Relaxed structures: amorphous Si87Mg13 oxynitride with 58% N

A learned potential made each cell by melting and quenching, and DFT then relaxed it at 0 K.

A cell of the glass, with its volume free (Mg5N34O24Si35), relaxed in r2SCAN+rVV10:
98
Lattice="10.5254 0 0 0 10.5254 0 0 0 10.5254" pbc="T T T"
O 9.801 2.071 0.053
Si 6.509 3.174 0.068
O 6.145 9.051 0.121
O 4.964 3.854 0.305
N 8.731 9.198 0.428
Mg 4.274 8.821 0.499
Si 10.388 9.051 0.519
O 9.257 4.813 0.658
N 7.189 6.548 0.664
N 0.63 7.576 0.924
Si 7.386 8.291 0.851
Si 2.317 0.245 1.11
N 2.939 1.903 1.218
N 0.559 10.504 1.272
Si 10.317 1.489 1.459
Si 7.988 5.252 1.624
N 6.944 3.742 1.747
Si 5.283 4.303 1.859
N 3.298 9.737 1.993
N 0.763 2.597 2.398
O 7.069 8.389 2.527
O 9.041 1.645 2.602
Si 2.525 2.727 2.7
N 3.807 3.953 2.73
N 5.509 5.774 2.791
Mg 10.281 6.977 2.754
Mg 7.028 1.867 3.084
N 8.303 6.066 3.067
N 5.698 0.188 3.258
O 3.024 6.729 3.267
Si 6.8 6.837 3.318
Si 4.048 10.344 3.382
Si 4.034 5.456 3.52
Si 10.163 2.326 3.676
O 3.05 1.256 3.756
Si 6.545 9.412 3.964
N 10.335 8.466 4.248
N 1.919 3.202 4.53
N 0.783 5.935 4.486
N 6.041 7.799 4.526
N 0.219 1.062 4.608
N 9.731 3.621 4.674
Si 2.391 6.548 4.763
O 3.946 9.494 4.807
Si 1.889 1.278 5.022
O 7.202 2.717 4.959
Si 0.119 9.923 5.025
N 7.557 10.027 5.118
Si 0.647 4.367 5.153
N 3.554 5.34 5.207
Si 0.318 7.389 5.445
O 1.798 10.153 5.376
Si 8.433 3.409 5.765
N 1.996 7.696 5.884
Si 2.783 3.567 5.974
Mg 6.877 1.101 6.18
Si 5.941 7.513 6.204
Si 3.097 9.022 6.181
O 5.916 5.85 6.372
O 2.638 1.825 6.484
O 8.292 4.866 6.474
N 9.866 9.797 6.523
N 4.367 3.463 6.613
Si 4.531 5.128 6.645
Si 8.169 9.339 6.55
N 1.421 4.322 6.738
O 10.035 6.801 6.698
O 5.125 0.791 6.781
O 8.852 2.143 6.784
N 7.564 7.74 6.768
N 4.493 8.11 6.984
Si 8.537 6.372 7.158
Si 4.224 1.917 7.331
Si 9.39 0.675 7.437
O 2.532 9.74 7.583
N 7.879 10.498 7.84
O 3.696 5.691 7.913
N 0.273 0.968 8.375
Si 1.147 4.538 8.451
Si 4.156 7.192 8.465
N 10.068 3.875 8.667
Si 1.502 10.256 8.699
N 8.507 6.241 8.835
O 4.192 2.116 8.931
O 5.679 6.804 8.975
O 1.17 6.02 9.119
Si 0.217 2.427 9.287
N 1.783 3.167 9.397
O 0.708 8.927 9.403
N 7.212 4.283 9.52
Si 8.916 4.704 9.546
Si 6.941 6.042 9.572
N 3.181 7.687 9.747
Mg 7.301 10.462 9.782
N 2.481 0.388 9.911
Si 2.971 2.077 10.026
Si 1.532 7.367 10.011
O 6.719 1.63 10.467

A cell of the glass, with its volume free (Mg6N34O25Si35), relaxed in r2SCAN+rVV10:
100
Lattice="10.7464 0 0 0 10.7464 0 0 0 10.7464" pbc="T T T"
Si 1.559 9.974 0
Mg 6.143 2.703 0.148
N 1.198 8.373 0.319
Si 4.333 5.362 0.816
O 0.375 0.016 0.903
N 6.067 10.178 1.042
Si 4.32 10.555 0.989
N 0.879 4.401 1.199
N 4.879 1.432 1.432
N 7.558 2.024 1.374
Si 9.062 2.748 1.457
O 3.844 6.749 1.46
Si 6.527 0.822 2.008
N 4.979 4.244 1.986
O 3.671 9.409 1.995
N 9.002 4.41 2.131
Si 4.162 2.694 2.244
N 10.471 2.085 2.291
Si 1.071 3.167 2.411
Si 10.599 5.217 2.367
O 10.393 6.759 2.428
Si 10.689 0.402 2.478
Mg 0.74 8.305 2.462
Si 3.719 7.915 2.621
O 9.159 10.592 2.656
N 2.559 2.451 2.776
O 6.867 6.093 3.371
Si 8.071 4.952 3.459
N 2.327 7.578 3.499
O 5.04 7.834 3.546
N 0.861 10.296 3.585
N 6.785 0.56 3.659
Si 5.496 4.19 3.669
N 0.664 4.284 3.669
N 4.813 2.646 3.884
O 7.086 3.733 4.013
Si 8.283 10.731 4.028
Si 3.26 2.303 4.445
Si 5.753 6.719 4.447
O 8.967 5.547 4.653
N 4.874 5.282 4.826
O 8.429 9.298 4.828
Si 1.475 0.257 4.978
N 3.166 0.711 4.952
Mg 6.434 1.94 5.088
Si 2.147 7.208 5.063
Si 0.994 3.494 5.163
N 0.664 1.773 5.357
N 2.694 3.607 5.451
N 8.845 0.87 5.635
N 0.622 6.695 5.682
Si 10.022 5.486 5.861
O 6.082 7.442 5.855
N 10.382 3.846 6.188
Si 4.067 4.421 6.183
N 3.276 7.374 6.242
Si 9.993 2.064 6.288
Si 8.755 9.955 6.288
O 5.225 3.21 6.383
Si 3.452 0.11 6.566
N 1.836 10.19 6.555
Si 4.773 8.014 6.684
N 4.774 9.724 6.744
Si 10.64 7.593 7
N 10.129 9.251 6.982
O 6.301 1.193 7.112
N 9.493 6.386 7.217
O 7.514 9.646 7.267
Si 6.115 10.371 7.603
N 3.676 1.314 7.709
Si 5.089 2.2 7.711
N 3.758 4.928 7.759
Si 0.845 9.652 7.798
O 9.867 1.919 7.967
Mg 2.726 6.615 8.079
O 5.03 7.49 8.245
N 1.06 7.967 8.28
O 7.386 6.175 8.733
Si 8.968 5.957 8.762
O 9.327 4.397 8.988
N 5.399 3.024 9.118
Si 10.233 3.066 9.159
Si 4.442 4.413 9.216
O 5.948 10.32 9.195
O 0.805 10.527 9.212
Mg 2.548 1.602 9.328
N 1.139 3.158 9.389
Si 6.08 6.877 9.373
O 1.495 5.927 9.719
O 9.796 6.875 9.841
Si 0.628 7.344 9.897
Mg 9.755 0.434 10.193
N 5.272 5.637 10.166
O 8.387 9.979 10.214
O 6.555 8.033 10.349
Si 1.645 4.399 10.421
Si 6.863 9.631 10.41
O 9.538 2.419 10.542
N 3.024 0.036 10.643
N 3.33 4.245 10.637

A cell of the glass, with its volume free (Mg5N34O24Si35), relaxed in r2SCAN+rVV10:
98
Lattice="10.3591 0 0 0 10.3591 0 0 0 10.3591" pbc="T T T"
N 1.413 1.737 0.305
Si 5.641 9.84 0.404
Mg 2.826 7.985 0.524
Mg 8.929 9.425 0.563
N 0.672 4.557 0.718
Mg 9.6 6.063 0.733
N 1.801 9.648 0.651
N 5.507 5.833 0.938
O 4.777 8.585 1.111
N 7.008 3.324 1.157
Si 5.636 2.241 1.388
Mg 3.9 4.665 1.542
O 5.725 0.628 1.581
Si 1.445 0.561 1.65
Si 5.042 7.126 1.885
N 3.387 6.617 2.186
N 9.147 7.912 2.155
Si 0.609 4.036 2.309
O 8.255 5.503 2.259
N 10.249 0.182 2.396
N 4.553 2.914 2.476
N 9.473 3.108 2.542
Si 7.913 3.885 2.505
O 1.967 3.144 2.625
O 6.336 7.437 2.842
Si 7.918 6.991 3
N 2.461 0.657 3.144
Si 10.211 8.866 3.121
Si 9.493 1.526 3.279
Si 3.253 2.321 3.266
N 0.866 5.42 3.335
Si 2.207 6.591 3.393
N 1.498 8.24 3.367
N 7.965 1.021 3.763
O 6.969 3.822 3.84
Si 2.539 9.419 4.03
O 3.991 8.872 4.474
Si 8.023 9.948 4.502
N 0.211 1.868 4.589
N 8.006 6.966 4.696
N 9.468 9.104 4.703
Si 1.7 1.224 4.814
O 3.003 6.137 4.772
Si 0.265 5.169 4.922
N 3.003 2.276 4.996
O 9.287 4.215 5.012
Si 6.343 3.406 5.261
N 5.646 1.829 5.497
O 0.216 6.675 5.469
N 6.798 9.341 5.49
N 1.826 10.06 5.468
N 4.849 4.202 5.724
Si 10.107 2.971 5.817
Si 6.857 7.503 5.836
Si 9.367 7.689 5.824
N 1.072 4.088 6.009
Si 4.03 5.681 5.966
Si 4.215 2.616 6.129
N 5.198 7.078 6.109
Si 4.255 8.554 6.097
Si 6.099 0.383 6.277
O 7.319 3.548 6.564
N 4.686 10.03 6.903
N 2.862 8.114 6.952
Si 1.64 9.309 6.989
N 9.52 2.035 7.056
N 8.096 7.293 7.078
N 0.048 8.598 7.214
O 7.272 0.84 7.375
N 2.978 5.479 7.405
Si 7.968 2.393 7.499
Si 1.399 4.734 7.508
Mg 9.26 0.051 7.711
N 4.022 2.216 7.835
O 0.192 5.826 7.904
N 2.126 0.099 8.215
Si 3.853 0.456 8.216
Si 2.885 6.985 8.246
Si 0.254 7.377 8.476
O 1.232 3.525 8.571
Si 7.967 6.723 8.68
O 7.748 2.735 9.049
N 5.619 4.494 9.029
O 6.49 7.137 9.068
Si 4.402 3.279 9.167
O 4.1 6.996 9.312
N 1.66 7.406 9.305
O 9.265 7.431 9.494
O 10.005 10.288 9.47
O 8.132 5.266 9.581
O 4.566 10.238 9.557
Si 1.242 0.232 9.702
Si 5.403 6.09 9.684
Si 7.09 3.952 9.875
O 3.155 3.884 10.122
O 5.096 2.266 10.203
Si 1.498 3.402 10.165
O 7.126 9.508 10.33

A cell of the glass, with its volume free (Mg5N34O26Si36), relaxed in r2SCAN+rVV10:
101
Lattice="10.6072 0 0 0 10.6072 0 0 0 10.6072" pbc="T T T"
Si 8.148 5.963 0.051
N 1.974 4.408 0.197
O 9.912 8.873 0.249
Si 3.588 0.108 0.301
O 6.155 2.387 0.311
Si 0.089 7.559 0.418
Si 3.607 4.457 0.716
Si 6.644 9.997 1.125
O 5 10.325 1.085
Si 0.846 0.85 1.395
Si 0.674 3.84 1.35
N 2.408 0.047 1.59
O 3.849 3.141 1.628
N 8.332 3.185 1.657
Si 4.219 7.128 1.691
Si 6.921 2.244 1.765
O 3.666 5.628 1.831
N 7.908 5.996 1.81
O 10.083 0.142 2.021
N 7.415 0.673 1.973
O 0.42 7.182 1.979
N 1.044 2.387 2.211
N 7.586 8.915 2.212
N 3.012 8.075 2.342
O 5.606 7.266 2.498
Si 8.658 4.602 2.573
N 10.39 4.683 2.666
Si 7.222 7.332 2.712
Si 8.622 10.295 2.725
Si 2.702 9.643 2.913
O 5.935 2.642 2.982
Si 1.547 7.554 3.073
Si 4.368 2.943 3.151
N 1.212 9.179 3.682
O 3.262 1.942 3.8
Si 1.669 2.325 3.793
O 4.215 4.311 4.049
N 1.855 6.162 4.028
O 3.886 9.976 3.973
O 8.102 4.607 4.142
Si 0.508 5.09 4.168
N 9.011 10.416 4.348
N 7.493 7.147 4.503
Si 0.093 10.225 4.552
O 0.903 1.149 4.662
N 1.534 3.768 4.74
Si 2.874 4.988 4.795
Si 8.415 5.831 5.211
O 6.126 9.667 5.177
Mg 7.296 0.805 5.339
Si 4.451 9.333 5.321
N 10.12 5.823 5.355
Si 6.511 8.091 5.55
N 5.775 2.193 5.718
N 4.828 7.684 5.691
Mg 5.103 3.976 6.011
O 0.321 9.754 6.045
N 3.524 5.231 6.292
Mg 0.828 2.03 6.633
O 3.531 9.737 6.555
Si 4.112 6.643 6.936
N 8.343 5.893 7.001
O 9.602 2.207 7.075
Si 10.111 6.216 7.08
O 7.141 8.156 7.103
Si 5.818 1.741 7.315
N 7.194 0.762 7.497
Si 0.15 9.598 7.61
N 0.125 7.785 7.653
O 4.443 1.025 7.909
N 5.477 6.244 7.929
Si 7.132 6.675 7.938
N 1.609 0.285 7.963
Si 8.741 1.236 8.001
Si 3.315 10.488 7.969
N 3.003 7.296 8.091
N 0.63 5.386 8.187
O 5.897 3.1 8.314
N 9.414 10.277 8.302
Mg 7.448 9.602 8.424
O 1.444 2.844 8.529
Si 1.358 6.94 8.487
Si 1.605 1.375 9.346
Si 0.932 4.178 9.4
N 3.511 9.669 9.505
O 8.565 1.844 9.618
Si 5.397 6.308 9.675
N 7.097 6.887 9.659
Si 3.148 8.026 9.678
Si 6.155 3.606 9.824
N 7.71 4.396 9.969
O 3.102 1.476 10.099
N 1.558 7.487 10.098
N 4.949 4.745 10.258
O 7.231 9.913 10.262
N 0.455 1.017 10.425
O 9.704 6.356 10.431
Mg 9.317 10.546 10.357
Si 8.769 3.184 10.53
N 10.324 3.745 10.536
N 4.436 7.372 10.592

A cell of the glass, with its volume free (Mg5N34O24Si35), relaxed in r2SCAN+rVV10:
98
Lattice="10.5608 0 0 0 10.5608 0 0 0 10.5608" pbc="T T T"
N 0.258 1.504 0.041
N 10.294 6.664 0.032
N 3.652 8.056 0.135
Si 2.674 4.238 0.189
N 9.895 4.309 0.307
N 3.762 5.573 0.297
Si 10.415 8.365 0.285
N 3.167 0.473 0.44
Si 9.572 2.611 0.365
O 6.713 8.129 0.591
Si 2.777 9.433 0.662
O 7.631 0.216 0.846
Si 4.618 0.803 1.175
O 1.785 3.663 1.42
Si 9.658 5.638 1.356
Si 3.501 6.875 1.369
Si 6.823 9.463 1.415
Mg 1.808 1.525 1.612
O 2.048 6.681 2.044
N 5.284 10.013 1.997
N 9.398 2.667 2.082
N 10.401 8.326 2.079
O 4.384 2.038 2.205
O 8.334 6.059 2.156
Mg 6.645 6.947 2.17
Si 0.383 3.505 2.544
O 4.616 7.362 2.49
N 2.678 9.181 2.456
O 10.525 5.113 2.752
Si 1.413 8.022 2.762
O 7.587 8.831 2.776
O 9.339 0.053 2.868
Si 4.331 8.982 3.012
Si 8.626 1.518 3.122
O 6.969 1.59 3.085
Si 9.2 9.025 3.12
Si 5.457 2.133 3.442
N 1.157 2.405 3.521
O 5.594 3.746 3.558
Mg 9.064 5.905 4.097
O 6.035 6.283 4.194
O 1.329 7.664 4.324
O 4.654 1.242 4.545
Si 6.348 4.69 4.644
N 9.267 8.246 4.623
N 4.869 8.954 4.639
N 9.105 1.752 4.701
Si 0.268 2.04 4.908
N 7.965 4.438 4.856
Si 5.309 7.377 5.322
Si 0.115 7.746 5.398
Si 8.692 3.121 5.614
Si 4.852 10.543 5.624
O 3.844 6.697 5.737
N 0.89 0.735 5.816
N 10.393 3.489 5.809
O 10.28 6.209 5.844
Mg 7.674 9.13 5.837
O 5.503 4.324 5.961
N 6.425 0.206 6.156
N 6.452 7.484 6.511
O 0.808 8.607 6.61
Si 0.182 4.843 6.692
N 3.535 10.509 6.747
Si 0.092 10.182 6.877
Si 2.188 0.946 6.975
N 1.818 5.055 7.032
Si 3.209 6.001 7.029
N 8.008 2.608 7.121
N 9.077 9.862 7.103
O 2.41 2.517 7.292
Si 6.887 1.248 7.368
Si 5.618 4.159 7.552
Mg 2.502 9.019 7.755
N 5.566 2.451 7.994
N 4.088 4.86 7.961
Si 6.809 6.831 8.028
Si 2.638 3.879 8.145
N 1.167 0.089 8.192
N 9.795 4.691 8.182
N 7.007 5.001 8.204
O 3.051 7.194 8.235
Si 8.252 3.749 8.42
O 7.966 7.836 8.591
Si 8.415 9.443 8.599
N 7.265 0.215 8.745
O 5.524 6.99 9.017
Si 4.67 2.214 9.382
O 1.598 4.741 9.516
Si 10.523 5.231 9.623
Si 4.058 6.844 9.568
N 3.288 3.073 9.666
Si 0.426 0.048 9.785
N 9.576 9.503 9.849
N 8.183 2.618 9.868
Si 7.246 1.168 10.126
N 5.606 1.507 10.532
N 1.279 9.254 10.523

A cell of the glass, with its volume free (Mg6N34O25Si35), relaxed in r2SCAN+rVV10:
100
Lattice="10.5673 0 0 0 10.5673 0 0 0 10.5673" pbc="T T T"
N 2.551 8.894 0.229
Si 4.4 1.61 0.284
Si 4.312 9.158 0.356
N 7.232 10.033 0.373
N 4.898 5.248 0.589
O 10.117 5.47 0.82
Si 5.942 4.019 0.94
O 2.464 6.314 0.87
O 9.69 0.752 1
Mg 9.371 9.185 1.111
O 7.404 4.626 1.249
N 0.894 2.799 1.493
Si 3.72 5.64 1.695
O 4.123 1.462 1.858
Si 6.691 9.743 1.975
Si 10.127 1.906 2.125
N 4.894 9.337 2.057
Si 10.34 6.342 2.173
N 0.037 8.015 2.329
O 7.7 8.422 2.339
O 5.63 3.352 2.442
N 3.147 4.151 2.393
N 8.733 2.82 2.532
Si 1.51 3.901 2.607
Si 8.134 4.411 2.702
Si 4.133 2.846 2.832
O 0.915 5.388 2.927
N 6.966 0.426 3.02
N 8.907 5.939 2.969
N 4.023 6.695 3.067
Si 3.952 8.423 3.219
O 2.43 8.927 3.378
Si 8.202 1.437 3.537
Si 7.991 7.256 3.489
N 9.93 1.003 3.617
Mg 5.061 0.554 3.744
Si 0.878 8.474 3.739
O 6.581 6.608 3.865
O 1.268 3.32 4.13
N 3.785 2.06 4.247
O 7.438 4.334 4.199
Si 5.098 6.692 4.418
N 4.854 8.406 4.745
O 0.725 7.15 4.76
O 8.606 7.993 4.796
O 0.441 9.598 4.841
O 7.681 1.903 4.991
Mg 1.264 5.15 4.992
Si 0.114 0.598 5.118
Si 2.454 2.584 5.122
Si 7.422 3.434 5.504
O 1.508 1.332 5.589
O 5.615 0.26 5.708
O 4.87 5.734 5.687
N 5.817 3.207 6.088
N 2.857 3.949 6.086
Si 5.527 9.195 6.113
O 9.676 0.861 6.399
Si 0.533 7.263 6.43
Si 8.337 7.734 6.388
Si 4.509 4.309 6.451
O 2.039 7.864 6.601
O 6.951 8.566 6.632
Si 5.775 1.608 6.699
N 8.676 3.504 6.723
O 8.14 6.118 6.651
N 0.314 5.579 6.757
Si 9.289 5.052 7.249
N 9.812 8.14 7.214
Si 8.804 1.847 7.388
N 4.508 9.221 7.443
O 7.175 1.314 7.533
Si 3.015 8.373 7.784
N 4.518 1.614 7.866
Mg 2.189 4.984 7.939
N 4.517 4.522 8.161
N 2.396 9.923 8.322
Si 3.975 0.047 8.377
N 3.063 6.992 8.788
O 9.226 5.108 8.877
N 9.106 1.659 9.033
Si 4.506 3.073 8.984
Si 9.862 8.151 8.994
Mg 4.85 6.219 9.397
N 1.129 4.166 9.527
N 0.495 7.021 9.581
N 8.322 7.87 9.569
Mg 7.24 1.243 9.774
Si 10.533 5.35 9.829
N 10.483 9.605 9.755
Si 1.634 10.055 9.821
Si 10.124 0.747 9.929
N 1.207 1.149 10.001
N 4.448 0.105 10.076
N 3.301 2.698 10.148
Si 6.972 8.578 10.094
Si 2.115 7.293 10.178
N 5.406 8.057 10.173
N 5.777 2.654 10.311
Si 1.602 2.786 10.359
